Relaxed structures from a DFT study of P on N's site at the threading screw (c-type) dislocation in GaN (P63mc)

They can include metastable forms and reference structures, such as a clean host or a free molecule. Learned potentials proposed many of the starting structures, and made any amorphous part.

The defect in the dipole's cell (Ga336N335P, charge +1, net moment 1 μB), relaxed in r2SCAN:
672
Lattice="17.5781 -19.2567 2.5678 20.6375 19.2567 -2.5087 0 0 10.3674" pbc="T T T"
N 15.399 13.277 -1.373
N 16.973 10.525 -1.332
N 23.313 10.569 -1.312
N 24.898 13.333 -1.299
N 20.142 10.55 -1.243
N 18.555 13.306 -1.181
N 21.726 13.325 -1.162
N 23.298 16.094 -0.993
Ga 13.75 8.689 -0.908
Ga 26.52 8.742 -0.905
N 20.128 16.08 -0.943
Ga 15.355 11.431 -0.785
Ga 15.343 5.944 -0.656
Ga 24.908 6.011 -0.698
Ga 16.944 8.693 -0.679
Ga 23.324 8.738 -0.678
Ga 24.925 11.483 -0.741
Ga 20.135 8.716 -0.6
Ga 18.541 11.452 -0.613
Ga 21.732 11.472 -0.6
Ga 16.949 14.193 -0.556
Ga 18.539 5.96 -0.511
Ga 21.728 5.981 -0.521
Ga 20.135 14.209 -0.455
Ga 23.326 14.224 -0.513
Ga 23.315 3.25 -0.356
N 4.251 3.24 -0.252
Ga 16.95 3.211 -0.328
Ga 20.138 3.225 -0.283
Ga 18.54 16.951 -0.23
Ga 21.716 16.965 -0.224
Ga 12.197 0.462 0.018
Ga 15.381 0.466 -0.01
Ga 18.561 0.469 0.003
Ga 21.727 0.484 0.012
Ga 24.871 0.518 -0.027
N 32.815 3.214 -0.002
N 7.497 3.229 0.058
N 9.266 0.388 0.232
Ga 2.637 2.288 0.23
Ga 23.378 -2.268 0.396
Ga 5.831 2.286 0.351
Ga 34.467 2.264 0.385
Ga 13.824 -2.282 0.477
N 9.053 5.946 0.506
N 31.246 5.991 0.451
N 28.286 -3.161 0.552
N 29.617 3.277 0.594
Ga 26.583 -2.245 0.667
Ga 31.259 2.267 0.659
N 10.62 8.697 0.706
N 29.659 8.741 0.718
N 29.797 -5.961 0.839
Ga 24.976 -5.025 0.805
N 8.949 -3.142 0.769
N 10.741 3.211 0.808
Ga 32.878 5.03 0.835
N 7.431 -5.919 0.909
Ga 12.243 -5.019 0.9
Ga 10.635 -2.241 0.932
Ga 9.052 2.383 0.872
Ga 7.394 5.028 0.874
N 28.063 5.985 0.903
N 12.222 5.941 0.976
N 13.793 8.691 1.048
Ga 10.652 -7.762 1.129
Ga 26.565 -7.792 1.099
N 26.482 8.742 1.051
Ga 28.152 -5.019 1.227
N 31.447 -3.222 1.187
Ga 8.985 7.771 1.157
N 15.393 11.431 1.168
N 24.897 11.502 1.214
N 5.816 -3.161 1.309
N 26.461 3.231 1.294
Ga 29.728 5.078 1.284
N 15.371 5.917 1.3
N 24.887 5.979 1.256
N 16.965 8.682 1.275
N 23.306 8.731 1.276
N 18.553 11.462 1.341
Ga 9.064 -4.979 1.354
N 13.8 3.135 1.437
Ga 10.582 5.019 1.394
N 18.551 5.931 1.444
N 21.727 5.948 1.433
N 20.137 8.707 1.353
N 21.722 11.484 1.353
N 16.976 14.219 1.398
N 23.308 14.256 1.442
Ga 7.478 -7.762 1.485
Ga 29.739 -7.806 1.467
N 34.546 -3.185 1.537
Ga 12.163 7.779 1.545
Ga 28.114 7.825 1.524
N 20.137 14.237 1.498
Ga 29.831 -2.346 1.635
N 16.97 3.164 1.628
N 23.331 3.18 1.601
Ga 31.354 -5.087 1.718
N 7.165 -0.369 1.658
P 28.389 0.187 1.688
Ga 28.13 2.455 1.734
N 20.15 3.178 1.673
Ga 13.758 10.525 1.661
Ga 26.522 10.577 1.703
N 18.547 16.991 1.724
N 21.714 17.003 1.731
Ga 5.878 -5.026 1.777
N 4.17 -0.389 1.802
Ga 26.512 5.104 1.792
Ga 15.347 7.776 1.844
Ga 24.923 7.831 1.833
Ga 7.399 -2.25 1.883
N 1.036 -0.41 1.853
N 32.96 -0.399 1.882
N 36.1 -0.418 1.925
N 15.41 0.394 1.945
N 24.942 0.389 1.948
Ga 13.75 5.023 1.87
Ga 16.955 10.518 1.9
Ga 23.332 10.568 1.919
Ga 15.377 13.239 1.863
Ga 24.93 13.324 1.93
N 29.903 -0.394 2.021
N 12.249 0.29 1.973
N 18.58 0.418 1.958
N 21.753 0.424 1.968
Ga 18.545 7.787 1.997
Ga 21.736 7.807 1.993
Ga 20.142 10.546 1.988
Ga 18.548 13.281 2.049
Ga 12.228 2.218 2.052
Ga 16.948 5.039 2.096
Ga 23.333 5.063 2.069
Ga 21.736 13.304 2.068
N 18.613 -16.023 2.249
Ga 4.255 -2.277 2.184
Ga 32.952 -2.313 2.186
N 2.623 2.352 2.186
Ga 20.142 5.051 2.157
Ga 23.326 16.059 2.235
N 15.4 -16.03 2.303
N 17.012 -2.338 2.275
N 20.198 -2.33 2.263
Ga 8.806 0.343 2.307
Ga 15.377 2.286 2.316
Ga 24.932 2.305 2.263
N 34.454 2.339 2.345
N 5.808 2.381 2.3
Ga 20.134 16.04 2.286
N 13.835 -2.361 2.428
N 23.391 -2.338 2.354
Ga 18.558 2.299 2.393
Ga 21.742 2.309 2.389
N 17.003 -13.29 2.498
N 20.213 -13.288 2.509
N 18.609 -5.074 2.485
N 21.803 -5.074 2.543
N 13.795 -13.289 2.643
N 18.608 -10.552 2.604
N 17.009 -7.814 2.626
N 20.209 -7.813 2.619
N 15.417 -5.08 2.579
N 26.582 -2.442 2.647
Ga 2.612 0.463 2.588
Ga 5.722 0.475 2.581
N 31.248 2.391 2.632
N 23.426 -13.293 2.693
N 15.405 -10.552 2.676
N 21.813 -10.555 2.687
Ga 13.842 -0.46 2.749
Ga 16.997 -0.455 2.697
Ga 20.162 -0.449 2.702
Ga 23.323 -0.446 2.73
Ga 34.541 0.44 2.696
Ga 31.517 0.529 2.742
Ga 37.68 0.454 2.669
Ga 17.022 -16.974 2.801
N 13.814 -7.812 2.786
N 23.405 -7.821 2.765
N 24.988 -5.097 2.759
Ga 26.404 -0.56 2.85
N 8.966 2.27 2.828
N 7.423 5.059 2.828
N 32.849 5.08 2.791
N 25.016 -10.558 2.924
N 12.207 -10.527 2.896
N 12.232 -5.089 2.852
N 10.678 -2.42 2.892
Ga 18.604 -3.206 2.978
Ga 21.778 -3.203 3.022
Ga 4.207 3.213 2.975
Ga 15.422 -14.226 3.119
Ga 18.609 -14.223 3.057
Ga 21.795 -14.223 3.147
N 10.611 -7.766 3.087
N 26.599 -7.813 3.055
Ga 15.439 -3.211 3.063
Ga 10.718 -0.534 3.104
N 9.031 7.764 3.115
Ga 17.016 -11.472 3.232
Ga 20.199 -11.471 3.24
Ga 17.022 -5.963 3.201
Ga 20.197 -5.961 3.187
N 28.194 -5.088 3.182
Ga 24.939 -3.236 3.221
Ga 32.889 3.208 3.215
N 29.639 5.033 3.245
Ga 15.429 -8.719 3.336
Ga 18.609 -8.717 3.256
Ga 21.788 -8.721 3.329
Ga 23.367 -5.973 3.327
N 9.01 -4.987 3.315
Ga 7.38 3.178 3.271
Ga 13.83 -11.465 3.377
Ga 23.382 -11.475 3.407
N 29.785 -7.809 3.423
N 7.433 -7.748 3.443
Ga 13.852 -5.971 3.377
Ga 12.301 -3.239 3.358
N 10.627 4.969 3.355
N 12.204 7.75 3.503
N 28.069 7.802 3.48
Ga 12.242 -8.695 3.559
Ga 24.968 -8.725 3.551
Ga 26.543 -5.976 3.633
N 29.895 -2.532 3.564
N 13.789 10.526 3.617
Ga 10.659 -11.444 3.664
Ga 10.655 -5.928 3.717
N 31.417 -5.108 3.667
N 5.844 -4.976 3.735
N 27.955 2.272 3.74
N 26.456 5.054 3.744
Ga 8.979 5.921 3.731
Ga 31.296 5.955 3.682
N 26.488 10.57 3.658
Ga 28.153 -3.274 3.766
N 7.429 -2.168 3.841
Ga 29.643 3.207 3.844
N 13.796 4.984 3.827
N 15.377 7.762 3.8
N 24.893 7.812 3.786
N 15.377 13.299 3.815
Ga 9.065 -8.683 3.887
Ga 28.148 -8.727 3.886
N 18.553 7.778 3.949
N 21.725 7.796 3.946
Ga 10.571 8.691 3.934
Ga 29.703 8.728 3.945
N 16.966 10.533 3.853
N 20.139 10.553 3.941
N 23.312 10.568 3.873
N 24.896 13.333 3.885
Ga 9.08 -3.161 3.974
N 12.242 2.175 3.998
Ga 10.565 3.135 4
N 23.303 5.04 4.021
N 18.545 13.313 4.004
N 21.722 13.327 4.022
Ga 29.746 -5.988 4.064
Ga 7.479 -5.923 4.137
N 32.978 -2.282 4.134
N 4.255 -2.23 4.14
N 16.966 5.011 4.05
N 20.139 5.026 4.109
Ga 28.106 5.98 4.131
Ga 29.809 -0.725 4.194
N 24.868 2.274 4.212
Ga 12.153 5.927 4.203
N 20.116 16.084 4.242
N 23.293 16.095 4.191
N 15.382 2.246 4.269
N 18.556 2.263 4.347
N 21.724 2.273 4.342
Ga 13.749 8.692 4.276
Ga 26.52 8.736 4.28
Ga 31.394 -3.337 4.445
Ga 15.346 11.444 4.398
Ga 24.925 11.482 4.443
Ga 5.898 -3.172 4.535
N 2.649 0.503 4.54
N 5.851 0.537 4.513
Ga 26.49 3.266 4.528
Ga 15.343 5.946 4.528
Ga 24.913 5.999 4.488
Ga 16.941 8.698 4.505
Ga 23.325 8.735 4.507
N 37.681 0.492 4.623
Ga 20.134 8.717 4.583
Ga 18.537 11.457 4.571
Ga 21.731 11.473 4.584
Ga 16.937 14.203 4.628
N 13.775 -0.509 4.705
N 16.973 -0.492 4.652
N 20.15 -0.486 4.656
N 23.301 -0.486 4.682
N 31.346 0.403 4.684
N 34.51 0.478 4.651
Ga 13.741 3.197 4.66
Ga 18.539 5.962 4.673
Ga 21.728 5.981 4.662
Ga 20.13 14.212 4.729
Ga 23.323 14.224 4.671
N 17.011 -16.917 4.758
Ga 34.533 -3.241 4.764
N 26.381 -0.503 4.772
Ga 23.316 3.247 4.823
N 18.594 -3.23 4.933
Ga 7.509 -0.401 4.897
Ga 28.004 0.494 4.858
N 4.252 3.241 4.932
Ga 16.949 3.212 4.855
Ga 20.137 3.225 4.901
N 18.605 -14.175 5.011
N 15.39 -3.233 5.019
N 21.794 -3.23 4.979
Ga 4.263 -0.448 5.037
Ga 18.522 16.954 4.954
Ga 21.709 16.965 4.96
N 15.406 -14.18 5.074
N 21.802 -14.167 5.1
N 20.206 -5.969 5.141
Ga 1.067 -0.461 5.084
Ga 32.934 -0.521 5.118
N 10.465 -0.405 5.084
N 17.005 -11.443 5.186
N 20.207 -11.441 5.193
N 18.607 -8.706 5.209
N 17.002 -5.969 5.155
N 24.99 -3.242 5.179
Ga 36.105 -0.478 5.157
Ga 12.197 0.462 5.202
Ga 15.38 0.466 5.174
Ga 18.558 0.47 5.187
Ga 21.722 0.482 5.196
Ga 24.849 0.521 5.179
N 7.498 3.23 5.242
N 32.819 3.213 5.176
N 13.804 -11.442 5.332
N 15.403 -8.705 5.289
N 21.81 -8.711 5.283
N 13.795 -5.962 5.333
N 23.408 -5.977 5.283
N 12.166 -3.205 5.322
N 23.41 -11.451 5.361
N 9.266 0.388 5.416
Ga 2.638 2.289 5.414
Ga 15.429 -16.056 5.529
Ga 18.609 -16.048 5.477
N 12.199 -8.698 5.516
N 25.013 -8.722 5.508
Ga 17.001 -2.285 5.505
Ga 20.183 -2.282 5.492
Ga 5.831 2.287 5.535
N 10.608 -11.457 5.621
N 26.611 -5.964 5.594
Ga 23.361 -2.272 5.581
Ga 34.471 2.263 5.566
N 31.236 5.971 5.637
Ga 17.016 -13.301 5.727
Ga 20.196 -13.297 5.739
N 10.59 -5.931 5.676
Ga 18.605 -5.038 5.715
N 28.228 -3.184 5.721
Ga 13.822 -2.283 5.661
N 9.054 5.949 5.69
Ga 18.607 -10.546 5.835
N 9.02 -8.694 5.843
N 28.196 -8.731 5.844
Ga 15.423 -5.038 5.81
Ga 21.787 -5.038 5.773
Ga 26.531 -2.281 5.834
Ga 31.271 2.255 5.826
N 29.592 3.212 5.794
Ga 13.837 -13.297 5.87
Ga 23.378 -13.305 5.92
Ga 15.425 -10.545 5.907
Ga 21.791 -10.549 5.917
Ga 17.016 -7.793 5.857
Ga 20.2 -7.793 5.85
N 10.62 8.702 5.89
N 29.657 8.736 5.901
Ga 13.833 -7.788 6.017
Ga 23.382 -7.799 5.997
N 29.784 -5.958 6.022
Ga 24.961 -5.04 5.996
N 8.947 -3.142 5.953
N 10.741 3.212 5.992
Ga 32.878 5.026 6.021
Ga 12.241 -10.538 6.125
N 7.43 -5.921 6.093
Ga 12.242 -5.02 6.084
Ga 10.634 -2.241 6.116
Ga 9.052 2.384 6.056
Ga 7.395 5.029 6.058
N 28.063 5.972 6.084
Ga 24.977 -10.561 6.153
N 12.222 5.943 6.159
N 13.792 8.695 6.231
N 26.484 8.737 6.235
Ga 10.65 -7.764 6.314
Ga 26.562 -7.796 6.283
Ga 8.985 7.774 6.341
Ga 28.14 -5.02 6.409
N 31.36 -3.166 6.381
N 24.896 5.965 6.441
N 15.39 11.438 6.35
N 24.898 11.5 6.397
Ga 9.063 -4.98 6.538
N 5.814 -3.161 6.493
N 26.483 3.187 6.483
Ga 29.716 5.042 6.46
N 15.371 5.919 6.484
N 16.963 8.685 6.458
N 20.136 8.708 6.537
N 23.31 8.727 6.46
N 18.552 11.464 6.524
N 21.723 11.483 6.537
N 13.8 3.136 6.621
Ga 10.583 5.021 6.578
N 18.55 5.932 6.627
N 21.726 5.951 6.616
N 16.975 14.225 6.581
N 23.309 14.255 6.626
Ga 7.477 -7.764 6.67
Ga 29.736 -7.802 6.65
N 34.515 -3.171 6.721
Ga 12.163 7.781 6.728
Ga 28.115 7.814 6.706
N 20.137 14.238 6.681
Ga 29.708 -2.226 6.768
N 7.163 -0.369 6.842
N 16.97 3.165 6.812
N 23.324 3.189 6.781
Ga 13.757 10.528 6.845
Ga 31.323 -5.051 6.898
N 28.229 0.375 6.871
Ga 28.132 2.326 6.938
N 20.149 3.18 6.857
Ga 26.523 10.573 6.886
N 18.548 16.994 6.907
N 21.715 17.003 6.914
Ga 5.877 -5.027 6.961
N 1.027 -0.409 7.038
N 4.166 -0.389 6.987
Ga 26.524 5.073 6.963
Ga 15.347 7.778 7.028
Ga 24.927 7.822 7.014
Ga 15.375 13.247 7.042
Ga 7.398 -2.25 7.066
N 32.886 -0.381 7.081
N 36.073 -0.413 7.114
N 15.411 0.394 7.129
N 18.582 0.418 7.142
N 24.938 0.427 7.131
Ga 13.75 5.024 7.054
Ga 16.953 10.521 7.083
Ga 23.333 10.566 7.102
Ga 24.931 13.323 7.113
N 29.503 -0.278 7.236
N 12.249 0.29 7.157
N 21.761 0.426 7.153
Ga 12.228 2.218 7.236
Ga 18.544 7.789 7.18
Ga 21.736 7.808 7.176
Ga 20.141 10.547 7.171
Ga 18.547 13.284 7.232
Ga 16.948 5.04 7.28
Ga 20.141 5.052 7.34
Ga 23.331 5.067 7.251
Ga 21.736 13.304 7.251
N 18.614 -16.022 7.432
Ga 4.252 -2.278 7.368
N 20.203 -2.328 7.448
Ga 32.905 -2.302 7.367
Ga 24.927 2.328 7.444
N 2.622 2.352 7.37
Ga 23.327 16.059 7.418
N 15.403 -16.029 7.486
N 17.014 -2.338 7.46
N 23.404 -2.322 7.54
Ga 8.805 0.343 7.491
Ga 15.378 2.287 7.499
N 34.447 2.342 7.526
N 5.807 2.381 7.484
Ga 20.135 16.041 7.469
N 13.835 -2.361 7.612
Ga 18.558 2.299 7.577
Ga 21.742 2.311 7.571
N 17.003 -13.29 7.682
N 20.214 -13.285 7.693
N 18.611 -5.073 7.669
N 21.808 -5.066 7.727
N 13.793 -13.291 7.827
N 18.609 -10.55 7.788
N 17.01 -7.814 7.81
N 20.212 -7.81 7.803
N 15.418 -5.08 7.763
N 26.629 -2.345 7.81
Ga 2.607 0.463 7.772
Ga 5.72 0.475 7.765
N 31.239 2.426 7.816
N 23.427 -13.29 7.877
N 15.404 -10.553 7.86
N 21.816 -10.549 7.871
Ga 13.843 -0.46 7.933
Ga 16.998 -0.455 7.881
Ga 20.168 -0.447 7.885
Ga 23.342 -0.433 7.917
Ga 26.521 -0.437 7.875
Ga 34.499 0.445 7.883
Ga 31.384 0.55 7.875
Ga 37.665 0.454 7.853
Ga 17.024 -16.973 7.985
N 13.813 -7.814 7.97
N 23.412 -7.805 7.951
N 12.231 -5.09 8.036
N 25.005 -5.053 7.951
N 8.966 2.27 8.011
N 7.423 5.06 8.012
N 32.852 5.083 7.977
N 25.017 -10.552 8.109
N 12.203 -10.534 8.08
N 10.678 -2.42 8.076
Ga 18.61 -14.221 8.241
N 26.603 -7.798 8.24
Ga 15.44 -3.211 8.247
Ga 18.608 -3.204 8.162
Ga 21.791 -3.195 8.206
Ga 4.206 3.213 8.158
Ga 15.422 -14.225 8.303
Ga 21.796 -14.221 8.331
N 10.61 -7.768 8.27
Ga 10.718 -0.534 8.287
N 9.032 7.765 8.299
Ga 17.017 -11.471 8.416
Ga 20.201 -11.468 8.424
Ga 18.611 -8.715 8.439
Ga 17.024 -5.963 8.385
Ga 20.202 -5.956 8.37
N 28.201 -5.055 8.371
Ga 24.984 -3.173 8.398
Ga 32.89 3.209 8.404
N 29.644 5.07 8.417
Ga 15.43 -8.719 8.519
Ga 21.793 -8.713 8.513
Ga 23.381 -5.95 8.51
N 9.01 -4.988 8.498
Ga 12.301 -3.239 8.542
Ga 7.379 3.178 8.454
N 10.627 4.969 8.539
Ga 13.83 -11.466 8.561
Ga 23.384 -11.471 8.591
N 7.433 -7.75 8.626
N 29.785 -7.8 8.607
Ga 13.852 -5.972 8.561
Ga 12.24 -8.699 8.743
Ga 24.973 -8.717 8.735
N 29.917 -2.454 8.733
N 12.204 7.749 8.686
N 28.07 7.812 8.663
Ga 10.654 -11.455 8.846
Ga 26.552 -5.957 8.817
N 31.412 -5.087 8.846
N 13.792 10.523 8.801
N 26.488 10.574 8.841
Ga 10.655 -5.929 8.901
N 5.844 -4.977 8.918
Ga 28.182 -3.236 8.943
N 27.97 2.362 8.892
N 26.457 5.078 8.918
Ga 8.979 5.921 8.914
Ga 31.302 5.971 8.861
N 7.43 -2.169 9.025
Ga 29.677 3.262 9.014
N 13.796 4.984 9.011
N 15.378 7.76 8.983
N 24.893 7.819 8.968
Ga 9.064 -8.687 9.071
Ga 28.149 -8.721 9.07
N 18.555 7.775 9.132
N 21.725 7.796 9.129
Ga 10.571 8.691 9.117
Ga 29.705 8.734 9.128
Ga 29.749 -5.979 9.249
Ga 9.08 -3.162 9.157
N 12.242 2.175 9.181
Ga 10.565 3.135 9.184
N 16.967 5.01 9.234
N 23.304 5.043 9.205
Ga 7.479 -5.925 9.32
N 32.984 -2.268 9.314
N 4.256 -2.231 9.323
Ga 29.746 -0.673 9.326
N 20.14 5.026 9.293
Ga 28.108 5.996 9.314
N 24.873 2.293 9.397
Ga 12.153 5.926 9.387
N 15.382 2.245 9.453
N 18.558 2.263 9.531
N 21.726 2.275 9.525
Ga 31.402 -3.316 9.615
Ga 5.899 -3.173 9.718
N 2.647 0.502 9.723
N 5.851 0.536 9.697
Ga 26.471 3.314 9.706
N 16.975 -0.492 9.835
N 20.154 -0.485 9.839
N 26.417 -0.433 9.844
N 31.295 0.411 9.842
N 34.494 0.484 9.833
N 37.676 0.492 9.806
Ga 27.953 0.689 9.847
Ga 13.742 3.197 9.844
N 17.008 -16.917 9.941
Ga 34.533 -3.235 9.947
N 13.776 -0.509 9.889
N 23.31 -0.479 9.87
N 18.599 -3.229 10.116
Ga 7.509 -0.401 10.081
N 18.605 -14.175 10.195
N 15.392 -3.232 10.203
N 21.807 -3.225 10.162
Ga 4.262 -0.448 10.22
N 15.407 -14.18 10.258
N 21.803 -14.166 10.284
N 17.005 -5.968 10.339
N 20.211 -5.966 10.324
Ga 1.063 -0.461 10.266
Ga 32.903 -0.507 10.284
Ga 36.095 -0.475 10.336
N 10.466 -0.405 10.267
N 17.006 -11.443 10.369
N 20.209 -11.439 10.377
N 18.609 -8.705 10.392
N 25.036 -3.205 10.36
N 13.806 -11.44 10.515
N 23.412 -11.45 10.545
N 15.405 -8.704 10.473
N 21.814 -8.706 10.466
N 13.796 -5.96 10.516
N 23.42 -5.964 10.465
N 12.167 -3.204 10.505
Ga 15.425 -16.057 10.713
Ga 18.607 -16.049 10.661
N 12.201 -8.694 10.698
N 25.017 -8.718 10.691
Ga 17.004 -2.285 10.688
Ga 20.19 -2.281 10.674
N 10.613 -11.445 10.802
N 26.624 -5.955 10.776
Ga 17.016 -13.301 10.911
Ga 20.196 -13.297 10.922
N 10.591 -5.929 10.859
Ga 18.607 -5.037 10.899
Ga 18.608 -10.546 11.018
N 9.021 -8.689 11.026
N 28.198 -8.73 11.027
Ga 17.018 -7.792 11.041
Ga 20.202 -7.791 11.033
Ga 15.425 -5.037 10.993
Ga 21.792 -5.034 10.956
Ga 13.84 -13.295 11.054
Ga 23.378 -13.304 11.103
Ga 15.427 -10.544 11.09
Ga 21.792 -10.547 11.1
Ga 13.835 -7.786 11.201
Ga 23.387 -7.793 11.179
Ga 24.978 -10.559 11.336
Ga 12.245 -10.532 11.307
